Relaxed structures: Fm-3m NbC(100) on F-43m BP(100)

2 cells of NbC(100) on 2 of BP(100), with [010] along [001]; the film is strained by +1.2% and +1.2% in the plane and −0.1% along its normal. The learned potential PET-MAD placed the film on the substrate, for up to three pairs of terminations. DFT then relaxed up to 6 Å on each side of the interface, with the rest of the substrate held and the rest of the film rigid, and the same atoms of each slab alone.

The interface (20 B, 12 C, 12 Nb and 20 P atoms), relaxed in r2SCAN+rVV10:
64
Lattice="3.201 3.201 0 -3.201 3.201 0 0 0 48" pbc="T T F"
B 3.195 3.197 6.779
P -0.001 1.741 7.054
P 0.002 4.653 7.056
B 1.6 1.599 8.249
B -1.598 1.602 8.252
P -1.596 3.201 9.395
P 1.599 3.201 9.394
B 0 0 10.52
B 0.001 3.202 10.52
P 0 1.601 11.651
P 0 4.802 11.651
B -1.601 1.601 12.782
B 1.601 1.601 12.782
P -1.6 3.201 13.914
P 1.6 3.201 13.914
B 0 0 15.046
B 0 3.201 15.046
P 0 1.601 16.177
P 0 4.802 16.177
B -1.601 1.601 17.309
B 1.601 1.601 17.309
P -1.6 3.201 18.441
P 1.6 3.201 18.441
B 0 0 19.573
B 0 3.201 19.573
P 0 1.601 20.704
P 0 4.802 20.704
B -1.601 1.601 21.836
B 1.601 1.601 21.836
P -1.598 3.2 22.968
P 1.598 3.2 22.968
B -3.201 3.201 24.099
B 0 3.2 24.105
P 0 1.599 25.225
P 0 4.8 25.24
B -1.577 1.606 26.374
B 1.577 1.605 26.374
P -1.632 3.195 27.493
P 1.633 3.195 27.493
B 0 3.574 28.492
C 0 4.474 29.738
C 0 1.216 30.03
Nb -1.622 2.84 30.107
Nb 1.623 2.84 30.107
Nb 0.001 1.235 32.248
Nb 0.001 4.414 32.236
C -1.611 2.814 32.258
C 1.612 2.814 32.258
Nb -1.599 2.824 34.434
Nb 1.601 2.824 34.434
C 0.001 1.222 34.495
C 0.001 4.42 34.468
Nb 0.001 1.219 36.721
C -1.6 2.82 36.721
C 1.602 2.82 36.721
Nb 0.001 4.42 36.721
Nb -1.597 2.82 38.911
Nb 1.604 2.82 38.911
C 0.004 1.219 38.971
C 0.004 4.42 38.971
Nb 0.005 1.222 41.025
Nb 0.005 4.423 41.025
C -1.595 2.82 41.233
C 1.606 2.82 41.233

The strained slab of Fm-3m NbC(100) alone (12 C and 12 Nb atoms), relaxed in r2SCAN+rVV10:
24
Lattice="3.201 3.201 0 -3.201 3.201 0 0 0 25.6" pbc="T T F"
C -0.009 1.163 7.188
C -0.008 4.364 7.188
Nb -1.609 2.765 7.358
Nb 1.592 2.765 7.358
C -1.609 2.764 9.424
C 1.592 2.765 9.424
Nb -0.009 1.164 9.483
Nb -0.008 4.365 9.483
Nb -1.606 2.764 11.645
Nb 1.589 2.765 11.645
C -0.009 1.164 11.696
C -0.008 4.364 11.696
Nb -0.009 1.164 13.923
C -1.609 2.764 13.923
C 1.592 2.764 13.923
Nb -0.009 4.365 13.923
Nb -1.607 2.764 16.114
Nb 1.595 2.764 16.114
C -0.006 1.163 16.173
C -0.006 4.364 16.173
Nb -0.005 1.167 18.227
Nb -0.005 4.368 18.227
C -1.605 2.764 18.435
C 1.596 2.764 18.435
